Relaxed structures: Cmcm NbB(001) on Pmmn Ag3Sn(001)

4 cells of NbB(001) on 2 of Ag3Sn(001), with [1-10] along [100]; the film is strained by +2.2% and −2.3% in the plane and +0.2% along its normal. The learned potential PET-MAD placed the film on the substrate, for up to three pairs of terminations. DFT then relaxed up to 6 Å on each side of the interface, with the rest of the substrate held and the rest of the film rigid, and the same atoms of each slab alone.

The interface (36 Ag, 32 B, 32 Nb and 12 Sn atoms), relaxed in r2SCAN+rVV10:
112
Lattice="4.7635 0 0 0 12.0431 0 0 0 40.32" pbc="T T F"
Sn 2.383 0.001 6.765
Sn 2.383 6.023 6.765
Ag 2.384 3.011 6.998
Ag 2.384 9.032 6.998
Ag 0.004 1.472 7.64
Ag 0.002 4.548 7.644
Ag 0.004 7.494 7.64
Ag 0.002 10.569 7.644
Ag 2.383 1.474 9.393
Ag 2.382 4.544 9.395
Ag 2.383 7.495 9.393
Ag 2.382 10.565 9.395
Ag 4.762 -0.001 10.195
Ag 4.762 6.021 10.195
Sn 0 3.009 10.251
Sn 0 9.031 10.251
Sn 2.382 0 11.975
Ag 2.382 3.011 12.001
Sn 2.382 6.021 11.975
Ag 2.382 9.032 12.001
Ag 0 1.505 12.847
Ag 0 4.517 12.847
Ag 0 7.526 12.847
Ag 0 10.538 12.847
Ag 2.382 1.506 14.531
Ag 2.382 4.516 14.531
Ag 2.382 7.527 14.531
Ag 2.382 10.537 14.531
Ag 0 0 15.378
Sn 0 3.011 15.403
Ag 0 6.021 15.378
Sn 0 9.032 15.403
Ag 2.32 9.042 17.047
Sn 2.409 5.902 17.093
Sn 2.358 12.03 17.219
Ag 2.412 2.97 17.629
Ag 4.65 7.621 17.858
Ag 4.748 1.427 17.975
Ag 0.1 4.572 18.029
Ag 4.7 10.546 18.08
Ag 2.194 7.381 19.429
Ag 2.336 10.268 19.597
Ag 1.899 1.006 20.048
Sn 4.111 2.976 20.211
Ag 4.426 6.221 20.271
Ag 1.898 4.658 20.599
Sn 0.415 8.823 20.939
Ag 4.252 11.79 20.939
Nb 0.66 1.877 22.549
Nb 2.92 7.811 22.461
Nb 1.798 10.893 22.52
B 2.794 0.945 22.632
Nb 4.171 4.712 22.566
B 0.365 6.851 22.6
B 3.925 9.951 22.599
B 1.671 3.899 22.731
Nb 0.572 8.71 24.033
Nb 4.184 11.732 24.043
B 1.881 0.56 24.134
Nb 3.014 2.682 24.132
Nb 1.776 5.717 24.079
B 4.201 6.556 24.092
B 3.035 9.57 24.09
B 0.701 3.562 24.179
B 2.84 0.901 25.7
Nb 0.573 1.789 25.692
B 1.647 3.929 25.717
Nb 4.137 4.814 25.69
B 0.43 6.945 25.676
Nb 2.926 7.82 25.663
B 4.015 9.945 25.667
Nb 1.749 10.821 25.66
Nb 0.572 8.709 27.247
B 1.89 0.55 27.276
Nb 2.965 2.682 27.272
B 0.696 3.568 27.283
Nb 1.765 5.705 27.265
B 4.258 6.584 27.267
B 3.07 9.586 27.264
Nb 4.154 11.711 27.256
B 2.827 0.918 28.85
Nb 0.547 1.792 28.849
B 1.636 3.929 28.85
Nb 4.119 4.803 28.849
B 0.445 6.939 28.85
Nb 2.928 7.814 28.849
B 4.018 9.95 28.85
Nb 1.738 10.825 28.849
B 1.877 0.558 30.428
Nb 2.97 2.692 30.442
B 0.686 3.568 30.428
Nb 1.779 5.703 30.442
B 4.259 6.579 30.428
Nb 0.588 8.714 30.442
B 3.068 9.59 30.428
Nb 4.161 11.725 30.442
B 2.862 0.93 31.993
B 1.671 3.941 31.993
B 0.48 6.952 31.993
B 4.052 9.963 31.993
Nb 0.536 1.791 32.066
Nb 4.109 4.802 32.066
Nb 2.918 7.813 32.066
Nb 1.727 10.823 32.066
B 1.977 0.595 33.489
B 0.786 3.606 33.489
B 4.359 6.617 33.489
B 3.168 9.627 33.489
Nb 2.888 2.667 33.575
Nb 1.697 5.678 33.575
Nb 0.506 8.689 33.575
Nb 4.079 11.699 33.575

The slab of Pmmn Ag3Sn(001) alone (36 Ag and 12 Sn atoms), relaxed in r2SCAN+rVV10:
48
Lattice="4.7635 0 0 0 12.0431 0 0 0 26.88" pbc="T T F"
Sn 2.383 0.001 6.516
Sn 2.383 6.023 6.516
Ag 2.384 3.011 6.749
Ag 2.384 9.032 6.749
Ag 0.004 1.472 7.391
Ag 0.002 4.548 7.395
Ag 0.004 7.494 7.391
Ag 0.002 10.569 7.395
Ag 2.383 1.474 9.144
Ag 2.382 4.544 9.146
Ag 2.383 7.495 9.144
Ag 2.382 10.565 9.146
Ag 4.762 -0.001 9.946
Ag 4.762 6.021 9.946
Sn 0 3.009 10.002
Sn 0 9.031 10.002
Sn 2.382 0 11.726
Sn 2.382 6.021 11.726
Ag 2.382 3.011 11.752
Ag 2.382 9.032 11.752
Ag 0 1.505 12.598
Ag 0 4.517 12.598
Ag 0 7.526 12.598
Ag 0 10.538 12.598
Ag 2.382 1.506 14.282
Ag 2.382 4.516 14.282
Ag 2.382 7.527 14.282
Ag 2.382 10.537 14.282
Ag 0 0 15.129
Ag 0 6.021 15.129
Sn 0 3.011 15.154
Sn 0 9.032 15.154
Sn 2.381 0.003 16.945
Ag 2.381 3.013 16.909
Sn 2.381 6.024 16.945
Ag 2.381 9.036 16.909
Ag 4.763 1.544 17.728
Ag 4.763 4.481 17.728
Ag 0 7.567 17.728
Ag 0 10.504 17.729
Ag 2.381 1.55 19.463
Ag 2.381 4.479 19.462
Ag 2.381 7.572 19.462
Ag 2.381 10.502 19.464
Ag 4.763 0.004 20.098
Ag 4.762 6.025 20.096
Sn 4.762 3.014 20.354
Sn 4.763 9.035 20.354

The strained slab of Cmcm NbB(001) alone (32 B and 32 Nb atoms), relaxed in r2SCAN+rVV10:
64
Lattice="4.7635 0 0 0 12.0431 0 0 0 25.6" pbc="T T F"
Nb 0.626 1.831 7.321
Nb 4.199 4.841 7.32
Nb 3.007 7.852 7.32
Nb 1.817 10.863 7.32
B 2.738 0.891 7.382
B 1.547 3.901 7.382
B 0.356 6.912 7.382
B 3.929 9.923 7.382
Nb 2.98 2.707 8.795
Nb 1.789 5.718 8.795
Nb 0.599 8.729 8.795
Nb 4.171 11.739 8.795
B 1.852 0.556 8.884
B 0.661 3.567 8.884
B 4.234 6.578 8.884
B 3.043 9.588 8.884
B 2.83 0.929 10.431
Nb 0.562 1.809 10.423
B 1.639 3.94 10.431
Nb 4.135 4.819 10.423
B 0.448 6.951 10.431
Nb 2.944 7.83 10.423
B 4.021 9.962 10.431
Nb 1.753 10.841 10.423
B 1.884 0.571 12.018
Nb 2.954 2.7 12.002
B 0.693 3.581 12.018
Nb 1.763 5.71 12.002
B 4.266 6.592 12.018
Nb 0.573 8.721 12.002
B 3.075 9.603 12.018
Nb 4.145 11.732 12.002
B 2.825 0.932 13.592
Nb 0.544 1.807 13.591
B 1.634 3.943 13.592
Nb 4.117 4.818 13.591
B 0.443 6.954 13.592
Nb 2.926 7.829 13.591
B 4.016 9.965 13.592
Nb 1.735 10.839 13.591
B 1.875 0.572 15.17
Nb 2.968 2.707 15.184
B 0.684 3.583 15.17
Nb 1.777 5.718 15.184
B 4.257 6.594 15.17
Nb 0.586 8.729 15.184
B 3.066 9.605 15.17
Nb 4.159 11.739 15.184
B 2.86 0.945 16.735
B 1.669 3.956 16.735
B 0.478 6.967 16.735
B 4.05 9.977 16.735
Nb 0.534 1.806 16.808
Nb 4.107 4.817 16.808
Nb 2.916 7.827 16.808
Nb 1.725 10.838 16.808
B 1.975 0.61 18.231
B 0.784 3.621 18.231
B 4.357 6.631 18.231
B 3.166 9.642 18.231
Nb 2.886 2.682 18.317
Nb 1.695 5.693 18.317
Nb 0.504 8.703 18.317
Nb 4.076 11.714 18.317
